Relaxed structures from a DFT study of the asymmetric 44° grain boundary (1 0 1)/(4 3 -5) in Os2Al3-type Ru2Al3

They can include metastable forms and reference structures, such as a clean host or a free molecule. Learned potentials proposed many of the starting structures, and made any amorphous part.

A form of the boundary (162 Al and 108 Ru atoms), relaxed in r2SCAN:
270
Lattice="8.6425 0 0.0085 0.4259 13.0076 0.0047 -1.2259 -5.6062 33.167" pbc="T T T"
Ru 6.803 7.026 0.324
Ru 5.164 9.62 0.28
Ru 3.509 12.222 0.268
Ru 1.42 1.82 0.364
Ru 8.433 4.422 0.382
Al 7.702 0.335 0.921
Al 4.397 5.516 0.936
Al 2.772 8.098 0.868
Al 1.136 10.709 0.864
Al 6.048 2.922 0.958
Al 3.759 1.486 1.544
Al 0.455 6.663 1.53
Al 7.473 9.283 1.493
Al 5.869 11.844 1.496
Al 2.11 4.056 1.575
Al 5.203 7.844 2.039
Al 3.576 10.412 2.004
Al 1.481 0.027 2.053
Al 8.466 2.641 2.138
Al 6.825 5.216 2.117
Ru 1.19 8.913 2.593
Ru 8.201 11.546 2.615
Ru 6.117 1.146 2.738
Ru 4.463 3.732 2.711
Ru 2.792 6.327 2.675
Ru 3.629 -0.476 3.272
Ru 1.952 2.108 3.447
Ru 7.259 7.345 3.38
Ru 5.634 9.928 3.375
Ru 0.266 4.726 3.483
Al 1.746 11.069 3.775
Al 8.269 0.703 3.924
Al 4.942 5.895 3.891
Al 3.387 8.453 3.855
Al 6.62 3.259 4.027
Al 8.044 9.607 4.324
Al 0.997 6.999 4.423
Al 6.376 12.239 4.403
Al 2.622 4.423 4.496
Al 4.297 1.791 4.566
Al 2.118 0.174 5.114
Al 7.198 5.708 5.24
Al 4.093 10.799 5.241
Al 0.408 2.906 5.263
Al 5.589 8.181 5.352
Ru 1.783 9.299 5.464
Ru 8.742 11.864 5.495
Ru 4.917 4.083 5.659
Ru 3.401 6.643 5.698
Ru 6.594 1.385 5.889
Ru 6.538 10.412 6.21
Ru 7.898 7.938 6.314
Ru 2.426 2.148 6.64
Ru 0.54 5.012 6.689
Al 0.238 0.742 6.875
Al 7.057 3.71 6.917
Al 1.475 7.271 6.977
Al 0.428 10.203 7.121
Al 2.912 4.483 7.269
Ru 2.579 11.758 7.261
Al 3.201 9.095 7.389
Al 4.571 0.636 7.478
Al 5.031 5.722 7.736
Ru 5.369 8.18 7.925
Al 4.971 10.939 7.905
Ru 5.003 3.028 8.053
Ru 7.024 -0.907 8.238
Al 7.519 6.601 8.318
Al 7.069 1.607 8.623
Al 0.743 3.217 8.628
Al 7.292 9.481 8.594
Ru 1.033 8.498 9.002
Al 1.328 5.84 9.102
Ru 0.944 0.764 9.16
Al 1.155 11.192 9.342
Al 3.151 2.197 9.525
Al 3.073 -0.466 9.618
Al 3.439 7.386 9.643
Ru 3.433 4.746 9.711
Ru 3.526 10.014 9.714
Ru 5.308 0.937 10.197
Ru 5.809 6.277 10.208
Al 5.471 -1.52 10.296
Al 5.627 3.569 10.393
Al 5.635 8.784 10.362
Al 7.744 -0.054 10.846
Ru 7.955 2.589 10.841
Al 7.88 5.065 10.805
Al 8.094 7.74 10.816
Ru 7.997 10.299 10.856
Al 1.639 4.062 11.363
Ru 1.618 6.594 11.417
Al 1.445 1.406 11.497
Al 1.722 9.241 11.481
Ru 1.488 -1.11 11.563
Ru 3.744 2.849 12.029
Al 3.814 0.342 12.117
Al 3.954 5.51 12.107
Ru 4.063 8.154 12.117
Al 4.038 10.672 12.086
Al 6.118 1.808 12.633
Al 6.238 6.971 12.624
Ru 5.972 -0.829 12.656
Ru 6.301 4.457 12.681
Al 6.45 9.667 12.74
Al -0.205 3.256 13.24
Ru -0.059 8.453 13.222
Al -0.326 -1.899 13.291
Ru -0.178 0.744 13.298
Al 0.002 5.943 13.27
Ru 2.125 4.742 13.824
Al 1.962 -0.443 13.912
Al 2.201 2.244 13.915
Al 2.28 7.385 13.89
Ru 2.44 10.041 13.906
Al 4.394 -1.464 14.507
Ru 4.338 1.048 14.471
Al 4.483 3.691 14.453
Ru 4.648 6.33 14.488
Al 4.574 8.842 14.478
Al 6.678 -0.019 15.09
Ru 6.831 2.623 15.092
Al 6.781 5.132 15.067
Al 7.001 7.82 15.083
Ru 6.954 10.339 15.072
Ru 0.373 -1.089 15.715
Al 0.32 1.424 15.662
Al 0.555 4.112 15.698
Ru 0.488 6.62 15.653
Al 0.65 9.263 15.667
Al 2.512 -2.289 16.263
Al 2.749 0.415 16.318
Ru 2.695 2.925 16.269
Al 2.835 5.56 16.261
Ru 2.99 8.202 16.303
Ru 4.885 -0.79 16.868
Al 5.04 1.852 16.909
Ru 5.181 4.487 16.901
Al 5.126 6.997 16.852
Al 5.363 9.701 16.907
Al 7.225 -1.85 17.503
Ru 7.387 0.792 17.517
Al 7.32 3.3 17.472
Al 7.555 5.989 17.508
Ru 7.502 8.502 17.455
Ru 0.922 -2.927 18.098
Al 0.874 -0.408 18.087
Al 1.095 2.281 18.103
Ru 1.045 4.789 18.078
Al 1.197 7.431 18.08
Al 3.302 -1.43 18.692
Ru 3.227 1.082 18.682
Al 3.392 3.721 18.717
Ru 3.538 6.364 18.699
Al 3.481 8.877 18.663
Ru 5.436 -2.629 19.264
Al 5.595 0.027 19.281
Ru 5.75 2.67 19.347
Al 5.674 5.168 19.255
Al 5.913 7.855 19.258
Ru 7.934 -1.041 19.948
Al 7.873 1.47 19.9
Al 8.08 4.156 19.93
Ru 8.053 6.668 19.872
Al 8.201 9.311 19.879
Al 1.425 -2.255 20.43
Al 1.637 0.441 20.546
Ru 1.574 2.955 20.489
Al 1.758 5.604 20.537
Ru 1.903 8.241 20.514
Al 3.837 -3.26 21.084
Ru 3.812 -0.742 21.053
Al 3.921 1.902 21.063
Ru 4.132 4.564 21.141
Al 4.061 7.071 21.053
Ru 6.387 8.522 21.607
Al 6.154 -1.829 21.689
Al 6.43 6.006 21.673
Ru 6.258 0.818 21.753
Al 6.236 3.35 21.807
Ru -0.121 -2.887 22.314
Ru -0.08 4.823 22.329
Al 0.131 7.467 22.324
Al -0.219 -0.328 22.354
Al -0.005 2.347 22.365
Al 2.24 -1.372 22.808
Al 2.249 3.844 22.778
Al 2.405 8.932 22.874
Ru 2.066 1.135 22.962
Ru 2.568 6.475 22.973
Ru 4.349 -2.602 23.456
Al 4.436 0.026 23.527
Ru 4.442 2.667 23.459
Al 4.724 5.215 23.645
Al 4.803 7.878 23.552
Al 6.72 -3.78 23.828
Ru 6.931 6.649 24.01
Al 6.548 1.572 24.068
Ru 6.843 -1.086 24.168
Al 7.132 4.195 24.542
Al 0.806 5.805 24.547
Al 0.583 -2.069 24.576
Al 0.356 0.811 24.852
Ru 0.851 8.319 24.932
Ru 2.872 4.385 25.117
Ru 2.507 -0.768 25.245
Al 2.904 -3.527 25.265
Al 2.844 1.69 25.435
Al 3.304 6.776 25.692
Al 4.674 -1.683 25.781
Ru 5.296 -4.346 25.909
Al 4.963 2.929 25.901
Al 7.447 -2.791 26.049
Al 6.401 0.141 26.193
Al 0.818 3.702 26.253
Al 7.637 6.67 26.295
Ru 7.335 2.4 26.481
Ru 5.449 5.265 26.53
Ru -0.023 -0.526 26.856
Ru 1.337 -3 26.96
Ru 1.281 6.027 27.281
Ru 4.474 0.769 27.472
Ru 2.959 3.329 27.511
Ru -0.867 -4.452 27.675
Ru 6.093 -1.887 27.706
Al 2.286 -0.768 27.818
Al 3.782 -3.387 27.929
Al 0.677 1.704 27.93
Al 7.467 4.506 27.907
Al 5.757 7.238 28.056
Al 3.578 5.621 28.604
Al 6.879 0.414 28.747
Al 5.253 2.99 28.674
Al 1.499 -4.826 28.767
Al -0.168 -2.195 28.846
Al 1.255 4.154 29.143
Al -0.394 6.709 29.246
Al 4.488 -1.041 29.315
Al 2.933 1.517 29.279
Al 6.129 -3.657 29.395
Ru 7.609 2.687 29.687
Ru 5.923 5.304 29.723
Ru 2.242 -2.516 29.795
Ru 0.616 0.067 29.79
Ru 4.246 7.888 29.898
Ru 1.759 6.266 30.432
Ru 5.083 1.085 30.495
Ru 3.412 3.68 30.459
Ru -0.326 -4.134 30.555
Ru 6.685 -1.501 30.577
Al -0.591 4.772 31.032
Al 2.672 -0.432 31.131
Al 1.05 2.196 31.053
Al 6.394 7.385 31.117
Al 4.299 -3 31.166
Al 7.421 0.749 31.64
Al 5.766 3.356 31.595
Al 4.116 5.926 31.626
Al 2.007 -4.432 31.674
Al 0.403 -1.871 31.677
Al 3.478 1.897 32.234
Al 1.827 4.491 32.212
Al 0.174 7.077 32.249
Al 6.739 -3.297 32.306
Al 5.104 -0.686 32.303
Ru 1.072 0.386 32.846
Ru -0.558 2.99 32.788
Ru 6.455 5.592 32.806
Ru 4.366 -4.81 32.902
Ru 2.711 -2.208 32.89

A form of the boundary (153 Al and 102 Ru atoms), relaxed in r2SCAN:
255
Lattice="8.6425 0 0.0038 0.4259 13.0076 0.0035 0.9804 5.859 31.3457" pbc="T T T"
Ru 6.57 0.525 0.329
Ru 4.945 3.113 0.324
Ru 3.288 5.706 0.288
Ru 1.635 8.325 0.347
Ru 8.636 10.917 0.346
Al 2.574 1.595 0.875
Al 0.931 4.215 0.88
Al 7.913 6.833 0.909
Al 6.267 9.43 0.935
Al 4.611 12.031 0.932
Al 7.259 2.767 1.48
Al 5.636 5.357 1.489
Al 3.98 7.981 1.51
Al 0.682 13.164 1.51
Al 2.314 10.581 1.555
Al 1.685 6.542 2.05
Al 4.948 1.365 2.102
Al 3.357 3.894 2.058
Al 8.683 9.108 2.139
Al 7.047 11.724 2.078
Ru 1.007 2.42 2.626
Ru 7.96 5.03 2.625
Ru 6.348 7.65 2.717
Ru 4.661 10.225 2.673
Ru 3.02 12.864 2.69
Ru 7.048 0.854 3.343
Ru 3.839 6.041 3.271
Ru 2.192 8.6 3.408
Ru 0.488 11.234 3.407
Ru 5.409 3.472 3.509
Al 1.47 4.591 3.79
Al 5.161 12.361 3.849
Al 3.092 2.019 4.006
Al 8.474 7.081 4.001
Al 6.825 9.783 3.959
Al 7.869 3.062 4.202
Al 6.168 5.779 4.384
Al 1.24 13.494 4.442
Al 4.528 8.317 4.523
Al 2.81 10.931 4.497
Al 2.375 6.724 5.105
Al 3.731 4.368 5.219
Al 0.66 9.362 5.162
Al 7.462 12.261 5.204
Al 5.372 1.506 5.281
Ru 1.424 2.958 5.649
Ru 8.408 5.129 5.648
Ru 5.105 10.593 5.609
Ru 3.651 13.153 5.702
Ru 6.796 7.872 5.834
Al 6.341 3.758 6.136
Ru 7.742 1.557 6.218
Ru 0.903 11.54 6.437
Ru 2.668 8.691 6.59
Al 7.302 10.127 6.629
Al 0.433 7.172 6.846
Al 1.737 13.792 7.013
Ru 2.549 5.471 7.265
Al 3.201 11.088 7.28
Al 2.984 2.727 7.424
Al 4.796 7.215 7.495
Al 5.449 12.303 7.738
Ru 5.233 1.897 7.835
Al 4.812 4.559 7.964
Ru 5.233 9.647 8.02
Ru 7.088 5.773 8.129
Al 7.393 3.237 8.411
Al 1.043 9.72 8.387
Al 7.777 13.513 8.396
Al 7.352 8.329 8.617
Ru 7.677 11.085 8.727
Ru 0.897 2.063 8.984
Al 0.94 4.747 9.066
Ru 1.203 7.369 9.122
Al 1.402 12.33 9.124
Al 3.405 8.851 9.494
Al 3.333 6.165 9.635
Al 3.686 14.006 9.64
Ru 3.358 3.633 9.704
Ru 3.682 11.407 9.699
Al 5.542 2.486 10.247
Ru 5.561 7.61 10.185
Al 5.749 5.159 10.295
Ru 6.046 12.989 10.253
Al 5.876 10.247 10.399
Ru 7.858 3.975 10.784
Al 7.998 6.62 10.818
Ru 8.232 9.242 10.887
Al 8.364 14.457 10.855
Al 8.164 11.799 10.977
Al 1.918 10.701 11.375
Ru 1.866 13.24 11.423
Al 1.574 2.88 11.454
Ru 1.717 5.521 11.478
Al 1.701 8.036 11.474
Ru 4.018 9.514 12.012
Al 3.863 4.339 12.059
Al 4.093 7.015 12.102
Al 4.217 12.2 12.097
Ru 4.366 14.841 12.085
Ru 6.246 5.839 12.639
Al 6.403 8.473 12.612
Al 6.507 13.646 12.639
Al 6.29 3.326 12.682
Ru 6.548 11.124 12.717
Al 8.706 9.925 13.245
Ru 8.861 15.144 13.228
Al 8.58 4.768 13.251
Ru 8.733 7.405 13.291
Al 8.935 12.636 13.327
Al 2.219 6.205 13.844
Ru 2.407 11.408 13.829
Ru 2.282 3.697 13.888
Al 2.47 8.902 13.901
Al 2.576 14.059 13.858
Ru 4.613 7.713 14.447
Al 4.656 5.203 14.485
Al 4.745 10.353 14.456
Ru 4.921 13.006 14.492
Al 4.853 15.517 14.453
Ru 6.791 4.002 15.046
Al 6.943 6.649 15.089
Ru 7.097 9.29 15.084
Al 7.046 11.8 15.077
Al 7.278 14.497 15.086
Al 0.497 2.933 15.672
Ru 0.642 5.568 15.683
Al 9.228 8.088 15.655
Al 0.835 10.786 15.689
Ru 9.421 13.306 15.66
Al 2.785 4.377 16.257
Al 3.017 7.074 16.267
Ru 2.966 9.585 16.26
Al 3.119 12.226 16.255
Ru 3.272 14.872 16.298
Al 5.21 3.357 16.891
Ru 5.142 5.869 16.852
Al 5.318 8.522 16.887
Ru 5.45 11.162 16.897
Al 5.406 13.672 16.858
Al 7.592 9.973 17.443
Al 7.487 4.815 17.486
Ru 7.656 7.466 17.514
Al 7.843 12.669 17.5
Ru 7.781 15.177 17.456
Al 1.127 6.238 18.017
Ru 1.201 3.731 18.116
Al 1.357 8.949 18.098
Ru 1.329 11.47 18.053
Al 1.483 14.107 18.092
Ru 3.515 7.751 18.627
Al 3.555 5.228 18.705
Al 3.66 10.401 18.732
Ru 3.817 13.036 18.705
Al 3.773 15.549 18.661
Al 5.845 6.674 19.247
Al 5.97 11.859 19.242
Ru 5.696 4.033 19.259
Ru 6.044 9.361 19.331
Al 6.199 14.536 19.285
Ru 8.197 5.634 19.921
Al 8.362 10.838 19.87
Ru 8.346 13.353 19.866
Al 8.489 15.994 19.889
Al 8.145 8.174 19.968
Al 1.898 7.075 20.367
Al 1.698 4.418 20.489
Ru 1.83 9.633 20.457
Al 2.065 12.254 20.526
Ru 2.205 14.9 20.559
Al 4.187 8.627 20.945
Al 4.314 13.715 21.049
Ru 4.017 5.885 21.09
Al 4.521 16.388 21.097
Ru 4.502 11.265 21.159
Ru 6.381 7.467 21.644
Ru 6.704 15.241 21.639
Al 6.377 4.868 21.704
Al 6.73 12.71 21.709
Al 6.658 10.024 21.85
Al 8.66 6.544 22.22
Ru 8.859 11.505 22.222
Al 9.123 14.127 22.278
Ru 9.165 16.812 22.36
Ru 2.386 7.79 22.616
Al 2.711 10.546 22.727
Al 2.286 5.361 22.948
Al 2.669 15.637 22.933
Al 9.019 9.155 22.957
Ru 2.975 13.102 23.215
Ru 4.83 9.227 23.324
Al 5.25 14.316 23.38
Ru 4.83 16.978 23.509
Al 4.613 6.572 23.606
Al 5.266 11.66 23.849
Al 7.078 16.148 23.919
Al 6.862 7.787 24.064
Ru 7.514 13.403 24.079
Al 8.325 5.083 24.33
Al 9.629 11.702 24.498
Al 2.761 8.747 24.715
Ru 7.395 10.184 24.754
Ru 9.159 7.335 24.907
Ru 2.32 17.318 25.126
Al 3.722 15.116 25.207
Ru 3.266 11.002 25.51
Ru 6.411 5.722 25.642
Ru 4.957 8.282 25.735
Ru 1.654 13.746 25.696
Ru 8.638 15.916 25.695
Al 2.6 6.614 26.14
Al 6.332 14.507 26.125
Al 4.691 17.368 26.063
Al 9.403 9.513 26.182
Al 7.688 12.151 26.238
Al 7.253 7.943 26.847
Al 5.534 10.557 26.821
Al 8.823 5.38 26.902
Al 3.895 13.096 26.96
Al 2.194 15.812 27.142
Al 1.588 11.794 27.343
Al 6.97 16.855 27.337
Al 3.237 9.092 27.385
Al 4.902 6.514 27.495
Al 8.592 14.283 27.554
Ru 4.653 15.403 27.835
Ru 9.575 7.64 27.937
Ru 7.871 10.275 27.935
Ru 3.014 18.021 28.001
Ru 6.223 12.833 28.073
Ru 3.714 11.224 28.627
Ru 7.043 6.011 28.654
Ru 5.402 8.65 28.67
Ru 2.103 13.845 28.719
Ru 9.056 16.455 28.718
Al 1.38 9.766 29.205
Al 5.115 17.51 29.241
Al 3.016 7.15 29.266
Al 8.378 12.332 29.294
Al 6.706 14.981 29.286
Al 9.381 5.71 29.834
Al 7.749 8.293 29.789
Al 6.083 10.893 29.834
Al 4.427 13.518 29.854
Al 2.804 16.108 29.863
Al 5.451 6.843 30.411
Al 3.795 9.445 30.409
Al 2.15 12.041 30.435
Al 9.132 14.66 30.464
Al 7.488 17.28 30.469
Ru 1.427 7.958 30.997
Ru 8.428 10.549 30.996
Ru 5.118 15.761 31.02
Ru 3.492 18.349 31.015
Ru 6.775 13.168 31.056

A form of the boundary (153 Al and 102 Ru atoms), relaxed in r2SCAN:
255
Lattice="8.6425 0 0.0063 0.4259 13.0076 0.0026 0.8674 5.441 31.2413" pbc="T T T"
Ru 6.595 0.522 0.329
Ru 4.959 3.116 0.268
Ru 3.294 5.72 0.262
Ru 1.635 8.326 0.369
Ru 8.646 10.922 0.386
Al 2.56 1.591 0.859
Al 0.917 4.211 0.863
Al 7.917 6.837 0.92
Al 4.606 12.019 0.936
Al 6.262 9.425 0.961
Al 7.261 2.768 1.497
Al 5.657 5.345 1.491
Al 0.663 13.159 1.534
Al 3.97 7.991 1.552
Al 2.311 10.562 1.592
Al 5.005 1.336 2.039
Al 3.366 3.908 1.981
Al 1.69 6.545 2.058
Al 8.679 9.141 2.145
Al 7.037 11.715 2.115
Ru 0.969 2.402 2.574
Ru 7.984 5.052 2.618
Ru 6.34 7.657 2.745
Ru 4.67 10.232 2.723
Ru 3.005 12.827 2.663
Ru 3.845 6.027 3.257
Ru 7.03 0.796 3.422
Ru 5.421 3.436 3.357
Ru 2.156 8.619 3.485
Ru 0.459 11.217 3.502
Al 1.536 4.572 3.748
Al 3.177 1.955 3.812
Al 5.176 12.385 3.9
Al 8.492 7.23 3.96
Al 6.844 9.769 4.026
Al 7.828 3.087 4.292
Al 6.15 5.786 4.438
Al 1.197 13.481 4.412
Al 4.524 8.306 4.538
Al 2.839 10.936 4.481
Al 2.37 6.679 5.112
Al 3.887 4.29 5.22
Al 5.372 1.668 5.316
Al 0.537 9.447 5.349
Ru 1.572 2.796 5.408
Al 7.336 12.077 5.422
Ru 8.525 5.333 5.477
Ru 5.164 10.572 5.687
Ru 3.618 13.194 5.654
Ru 6.812 7.962 5.931
Ru 6.326 3.898 6.171
Ru 7.686 1.435 6.277
Ru 0.814 11.584 6.6
Ru 2.71 8.644 6.713
Al 0.477 7.187 6.843
Al 1.69 13.783 6.946
Al 8.88 3.659 7.09
Al 3.101 11.098 7.143
Ru 2.404 5.214 7.22
Al 4.804 6.784 7.273
Al 2.952 2.569 7.356
Al 5.252 12.296 7.63
Al 5.134 9.319 7.768
Ru 5.148 1.703 7.881
Al 4.777 4.282 7.916
Ru 7.232 5.573 8.198
Ru 7.203 10.631 8.205
Al 7.703 13.138 8.268
Al 0.928 9.644 8.455
Al 7.104 2.95 8.565
Al 7.382 8.073 8.552
Ru 0.801 1.935 8.988
Al 1.512 12.288 9.034
Ru 1.186 7.198 9.121
Al 0.95 4.631 9.308
Al 3.307 5.978 9.547
Al 3.295 8.607 9.536
Ru 3.655 11.15 9.562
Al 3.655 13.838 9.571
Ru 3.293 3.459 9.683
Ru 5.522 7.442 10.064
Ru 5.987 12.732 10.154
Al 5.424 2.252 10.309
Al 5.698 4.972 10.263
Al 5.82 10.032 10.36
Al 8.076 11.515 10.671
Ru 7.787 3.763 10.82
Al 7.973 6.413 10.795
Ru 8.164 9.059 10.757
Al 8.298 14.201 10.788
Al 1.856 10.508 11.285
Ru 1.84 13.03 11.335
Al 1.511 2.688 11.444
Ru 1.715 5.345 11.515
Al 1.639 7.853 11.467
Ru 3.965 9.299 11.949
Al 3.832 4.119 12.041
Al 4.04 6.799 12.044
Al 4.175 11.953 12.021
Ru 4.279 14.6 12.047
Ru 6.199 5.644 12.607
Al 6.34 8.275 12.56
Ru 6.531 10.919 12.617
Al 6.448 13.426 12.565
Al 6.246 3.122 12.682
Al 8.546 4.56 13.24
Ru 8.672 7.205 13.243
Al 8.661 9.711 13.168
Al 8.858 12.389 13.185
Ru 8.804 14.904 13.164
Ru 2.345 11.195 13.745
Al 2.504 13.837 13.811
Ru 2.234 3.489 13.857
Al 2.184 6.019 13.852
Al 2.421 8.702 13.865
Ru 4.56 7.509 14.408
Al 4.7 10.148 14.382
Ru 4.866 12.784 14.422
Al 4.793 15.297 14.407
Al 4.611 4.997 14.453
Ru 6.749 3.795 15.005
Ru 7.044 9.075 15.023
Al 6.998 11.584 14.991
Al 7.224 14.278 15.019
Al 6.895 6.443 15.062
Al 0.445 2.723 15.62
Al 9.176 7.885 15.619
Al 0.782 10.569 15.621
Ru 9.362 13.079 15.577
Ru 0.597 5.375 15.663
Al 2.735 4.176 16.221
Al 2.961 6.87 16.249
Ru 2.915 9.379 16.216
Al 3.063 12.012 16.178
Ru 3.21 14.659 16.235
Al 5.166 3.158 16.833
Ru 5.092 5.67 16.818
Ru 5.399 10.945 16.831
Al 5.348 13.457 16.786
Al 5.258 8.306 16.858
Al 7.455 4.617 17.428
Al 7.538 9.753 17.375
Al 7.774 12.435 17.388
Ru 7.724 14.965 17.382
Ru 7.613 7.259 17.495
Ru 1.286 11.249 17.997
Al 1.413 13.894 18
Ru 1.155 3.551 18.075
Al 1.101 6.066 18.054
Al 1.298 8.743 18.072
Ru 3.428 7.535 18.623
Ru 3.76 12.811 18.633
Al 3.712 15.332 18.557
Al 3.511 5.028 18.675
Al 3.618 10.179 18.68
Ru 5.68 3.854 19.192
Al 5.784 6.501 19.219
Al 5.919 11.656 19.195
Al 6.127 14.335 19.199
Ru 5.994 9.155 19.29
Ru 8.244 13.109 19.724
Al 8.32 10.601 19.772
Al 8.448 15.767 19.796
Ru 8.119 5.424 19.905
Al 8.103 7.946 19.955
Al 1.985 12.042 20.445
Ru 2.171 14.691 20.42
Al 1.66 4.253 20.452
Ru 1.795 9.395 20.483
Al 1.882 6.939 20.568
Al 4.139 8.423 20.88
Al 4.535 16.203 20.93
Al 4.261 13.482 20.977
Ru 3.972 5.722 21.086
Ru 4.437 11.012 21.176
Ru 6.665 14.995 21.557
Al 6.304 4.616 21.669
Ru 6.304 7.304 21.678
Al 6.663 9.847 21.704
Al 6.651 12.476 21.693
Al 9.009 13.823 21.932
Ru 8.772 11.256 22.119
Al 8.447 6.166 22.206
Ru 9.158 16.519 22.252
Al 2.577 10.381 22.688
Al 2.855 15.504 22.674
Al 9.031 8.81 22.785
Al 2.255 5.317 22.971
Ru 2.756 7.823 23.035
Ru 2.727 12.881 23.042
Al 5.182 14.173 23.324
Ru 4.811 16.751 23.358
Al 4.824 9.136 23.472
Al 4.707 6.158 23.61
Al 7.006 15.885 23.884
Al 5.154 11.67 23.967
Ru 7.555 13.24 24.02
Al 6.857 7.356 24.097
Al 1.078 14.796 24.15
Al 8.268 4.671 24.294
Al 9.481 11.267 24.397
Ru 7.249 9.81 24.526
Ru 9.144 6.871 24.64
Ru 2.273 17.019 24.963
Ru 3.633 14.556 25.069
Ru 3.147 10.492 25.308
Ru 6.341 5.26 25.586
Ru 4.794 7.882 25.553
Al 2.622 6.377 25.818
Ru 1.433 13.121 25.763
Ru 8.386 15.658 25.832
Al 9.421 9.007 25.89
Al 4.586 16.786 25.923
Al 6.071 14.164 26.019
Al 7.588 11.775 26.127
Al 5.434 10.148 26.702
Al 8.761 4.973 26.828
Al 7.119 7.519 26.758
Al 3.808 12.669 26.802
Al 2.131 15.367 26.948
Al 3.115 8.685 27.214
Al 4.783 6.069 27.34
Al 1.467 11.224 27.279
Al 6.782 16.5 27.428
Al 8.422 13.882 27.492
Ru 0.857 7.238 27.731
Ru 7.803 9.836 27.755
Ru 2.929 17.658 27.818
Ru 4.538 15.018 27.883
Ru 6.113 12.427 27.983
Ru 5.289 8.222 28.517
Ru 3.618 10.797 28.495
Ru 6.954 5.627 28.576
Ru 1.974 13.402 28.622
Ru 8.989 16.052 28.665
Al 2.921 6.739 29.124
Al 1.279 9.313 29.095
Al 8.269 11.909 29.181
Al 4.954 17.118 29.2
Al 6.592 14.546 29.259
Al 7.647 7.892 29.648
Al 9.295 5.295 29.705
Al 5.988 10.464 29.687
Al 4.301 13.109 29.749
Al 2.698 15.686 29.742
Al 5.352 6.435 30.303
Al 3.697 9.029 30.278
Al 2.042 11.617 30.32
Al 9.041 14.243 30.377
Al 7.398 16.864 30.38
Ru 1.313 7.532 30.854
Ru 8.323 10.128 30.871
Ru 3.364 17.933 30.911
Ru 6.665 12.734 30.978
Ru 5 15.338 30.972
